Relaxed structures from a DFT study of these cases:
- a Si dangling bond (backed by two Si and one O) with added OH near the interface of La-doped HfO2/SiO2 on Si(001)
- a Si dangling bond (backed by two Si and one O) near the interface of La-doped HfO2/SiO2 on Si(001)

They can include metastable forms and reference structures, such as a clean host or a free molecule. Learned potentials proposed many of the starting structures, and made any amorphous part.

A periodic cell (H4Hf29La4O129Si122), relaxed in HSE06:
288
Lattice="10.8885 0 0 0 10.8885 0 -0.2157 0.2866 38.3443" pbc="T T T"
Si 7.342 1.502 0.162
Si 6.429 6.605 0.333
Si 3.537 9.478 0.309
Si 9.243 3.968 0.47
Si 4.29 4.355 0.537
Si 1.625 7.018 0.472
Si 9.941 10.044 0.531
Si 0.677 0.959 0.643
Si 5.528 2.629 1.509
Si 5.303 8.326 1.521
Si 8.008 5.509 1.708
Si 10.869 8.214 1.673
Si 2.493 0.039 1.795
Si 8.236 0.094 1.812
Si 10.74 2.783 1.835
Si 2.758 5.526 1.866
Si 4.032 1.421 2.946
Si 6.723 4.059 3.043
Si 9.433 6.878 2.996
Si 6.713 9.597 2.96
Si 1.302 4.146 3.09
Si 4.073 6.984 3.108
Si 1.248 9.534 3.182
Si 9.429 1.487 3.259
Si 5.357 0.06 4.352
Si 2.69 2.769 4.385
Si 5.392 5.504 4.385
Si 10.795 5.526 4.392
Si 8.073 8.237 4.356
Si 10.806 0.058 4.503
Si 8.039 2.821 4.533
Si 2.66 8.231 4.501
Si 4.006 4.163 5.749
Si 1.328 1.422 5.794
Si 6.673 1.408 5.795
Si 9.457 4.186 5.802
Si 1.268 6.854 5.793
Si 6.76 6.854 5.755
Si 4.03 9.618 5.788
Si 9.412 9.577 5.778
Si 5.336 2.801 7.135
Si 10.821 2.797 7.121
Si 2.638 5.491 7.126
Si 5.385 8.222 7.11
Si 10.799 8.238 7.131
Si 8.067 10.939 7.127
Si 2.674 0.067 7.163
Si 8.108 5.532 7.162
Si 3.998 1.448 8.519
Si 9.44 1.423 8.466
Si 1.285 4.145 8.492
Si 6.726 4.148 8.488
Si 4.01 6.863 8.469
Si 9.462 6.895 8.513
Si 1.288 9.586 8.498
Si 6.726 9.586 8.49
Si 5.39 0.088 9.837
Si 10.827 0.098 9.832
Si 8.059 2.754 9.841
Si -0.056 5.525 9.838
Si 5.366 5.512 9.843
Si 2.652 8.204 9.849
Si 2.613 2.784 9.864
Si 8.088 8.246 9.852
Si 9.459 4.127 11.123
Si 3.994 4.134 11.185
Si 1.31 6.837 11.243
Si 6.736 6.873 11.203
Si 4.029 9.609 11.152
Si 9.448 9.644 11.164
Si 1.267 1.445 11.256
Si 6.694 1.429 11.276
Si 8.097 5.429 12.478
Si 5.386 8.284 12.526
Si 10.808 8.281 12.483
Si 2.701 10.954 12.533
Si 5.254 2.781 12.624
Si 10.762 2.845 12.582
Si 2.667 5.42 12.609
Si 8.129 10.977 12.59
Si 9.48 6.824 13.742
Si 4.044 6.882 13.841
Si 1.294 9.639 13.837
Si 6.689 4.149 13.885
Si 6.764 9.613 13.933
Si 9.419 1.511 13.983
Si 1.293 4.056 14.046
Si 3.898 1.413 14.081
Si 0.31 0.47 15.072
Si 0.23 5.846 15.115
Si 7.928 7.911 15.077
Si 2.476 8.056 15.097
Si 5.623 5.788 15.176
Si 5.615 0.297 15.269
Si 7.76 2.621 15.306
Si 1.98 2.171 15.404
O 1.349 6.961 15.539
O 6.783 6.876 15.629
O 6.691 1.446 15.739
O 8.858 8.365 16.346
H 5.019 5.222 16.408
H -0.093 10.861 16.403
O 3.168 8.593 16.474
O 10.486 5.428 16.551
O 5.049 10.466 16.623
O 8.203 3.424 16.661
O 2.023 2.35 17.073
Si 3.794 9.778 17.359
O 2.656 10.844 17.68
Si 8.911 8.307 17.942
Si 10.518 5.626 18.133
Si 8.129 3.97 18.178
Si 1.913 1.253 18.299
O 7.237 5.315 18.351
O 9.45 9.731 18.424
O 9.884 7.1 18.539
O 7.439 7.977 18.508
O 0.371 0.807 18.599
O 9.612 4.408 18.687
O 1.106 5.596 18.781
O 4.312 9.161 18.765
O 7.492 2.806 19.073
O 5.197 6.709 19.08
Si 6.815 6.634 19.193
Si 10.31 10.673 19.423
O 2.565 1.689 19.707
Si 4.276 7.856 19.745
O 5.697 1.006 19.888
O 2.807 7.219 20.008
O 3.206 4.661 20.131
Si 2.049 5.781 20.081
O 0.321 9.572 20.25
Si 6.551 2.3 20.276
O 9.355 0.571 20.421
O 5.595 3.592 20.673
O 7.284 6.669 20.737
O 2.872 9.885 20.867
O 5.106 8.476 21.014
Hf 4.747 10.604 21.059
O 0.586 3.11 21.265
Si 4.264 4.302 21.304
O 1.059 5.677 21.387
La 9.939 7.423 21.498
Si 1.409 9.785 21.478
O 7.452 2.118 21.613
O 9.499 5.02 21.595
Hf 2.123 1.958 21.659
O 8.476 9.181 21.659
Si 0.055 4.43 21.978
Hf 8.356 0.293 22.101
O 4.899 5.578 22.063
O 1.072 0.308 22.224
O 3.917 0.92 22.346
Hf 6.782 8.311 22.329
O 6.328 10.41 22.326
O 3.467 3.405 22.372
La 7.321 4.634 22.441
O 1.083 8.555 22.425
O 7.813 6.809 23.155
O 9.61 0.578 23.541
O 0.04 4.177 23.562
O 2.641 6.82 23.704
O 10.211 7.452 23.762
O 5.287 8.131 23.827
O 1.959 1.979 23.92
Hf 4.481 6.367 23.918
O 5.796 2.477 24.107
Hf 3.992 1.732 24.229
O 7.551 9.112 24.344
O 6.16 5.098 24.419
Hf 1.151 7.884 24.444
Hf 0.454 0.809 24.51
Hf 8.64 7.481 24.979
O 1.337 9.937 24.959
O 4.165 10.789 25.04
Hf 5.869 9.711 25.297
Hf 10.724 4.309 25.524
O 0.786 6.065 25.457
O 8.999 5.486 25.578
O 10.399 2.16 25.731
Hf 6.015 3.633 25.763
O 4.178 5.899 25.863
O 4.221 2.676 26.19
O 2.23 7.957 26.299
O 9.826 8.478 26.256
O 7.729 2.973 26.415
O 4.81 8.656 26.593
Hf 2.776 9.887 26.582
O 6.671 10.879 26.673
O 1.924 0.873 26.765
O 1.524 4.035 26.801
Hf 2.317 5.964 26.785
O 7.422 7.385 26.817
O 6.318 5.028 27.323
Hf 9.186 1.982 27.445
Hf 5.399 6.846 27.361
O 9.889 4.096 27.537
Hf 8.3 5.442 27.539
O 9.697 10.913 27.758
Hf 3.231 1.965 27.852
Hf 9.021 8.787 28.021
O 4.09 10.872 27.978
O 3.793 5.966 28.3
O 1.094 6.147 28.417
O 1.75 9.557 28.451
Hf 6.171 0.33 28.558
O 9.23 6.803 28.693
O -0.12 2.143 28.801
Hf 0.696 4.062 28.797
O 7.624 1.779 28.951
O 5.054 2.105 29.08
O 7.427 9.592 29.052
O 2.529 3.375 29.151
Hf 0.372 11.062 29.162
O 5.786 7.212 29.313
O 8.025 4.646 29.43
O 10.373 9.159 29.497
O 2.292 0.919 29.605
Hf 1.168 7.737 29.722
O 3.225 8.009 29.866
Hf 3.267 10.033 29.996
Hf 6.709 3.284 30.148
Hf 4.14 6.161 30.248
O 5.275 10.196 30.173
O 5.108 4.416 30.53
O -0.04 4.632 30.653
Hf 6.477 8.606 30.652
Hf 9.098 5.887 30.808
O 2.19 5.761 30.853
O 8.125 7.616 30.912
O -0.162 7.138 31.024
O -0.083 0.531 31.164
La 3.588 2.351 31.165
O 1.503 9.243 31.224
O 6.104 2.002 31.666
O 1.188 2.897 31.756
O 7.868 4.26 31.84
Si 1.343 4.669 31.808
O 5.13 7.416 31.771
O 3.361 10.889 31.883
La 9.791 8.948 31.997
Si 0.056 1.784 32.182
O 9.449 2.338 32.298
O 7.275 9.57 32.495
O 2.95 4.287 32.566
O 9.274 6.539 32.932
Si 8.489 3.385 33.061
Hf 2.303 9.697 33.083
O 0.664 5.225 33.155
Si 6.037 1.956 33.288
Si 4.648 7.422 33.334
O 3.13 7.941 33.383
O 4.828 3.021 33.633
O 0.521 1.315 33.685
O 5.798 0.446 33.819
Si 3.984 4.435 33.799
O 4.8 5.85 33.766
O 7.389 2.556 33.906
Si 10.151 5.601 33.877
O 0.307 9.717 33.881
Si 6.499 9.847 33.895
O 9.327 4.224 34.131
O 5.534 8.537 34.131
O 3.057 10.67 34.645
Si 0.041 11.074 34.773
O 9.412 0.509 35.24
O 3.273 4.434 35.218
O 10.513 6.179 35.334
O 7.381 9.866 35.273
Si 2.606 0.408 36.034
O 2.743 2.021 36.06
O 0.985 11.012 36.084
Si 2.508 3.583 36.339
O 0.968 4.079 36.346
Si 8.255 10.821 36.257
Si 0.094 5.413 36.672
H 6.614 7.924 36.667
O 7.259 0.981 37.041
O 3.451 10.635 37.261
O 7.022 7.4 37.359
O 9.075 9.995 37.384
O 9.703 4.964 37.527
O 0.94 6.496 37.498
H 0.813 1.789 37.668
O 3.169 3.939 37.746
O 8.014 3.12 38.22
O 5.084 5.771 38.243
O 2.404 8.473 38.255
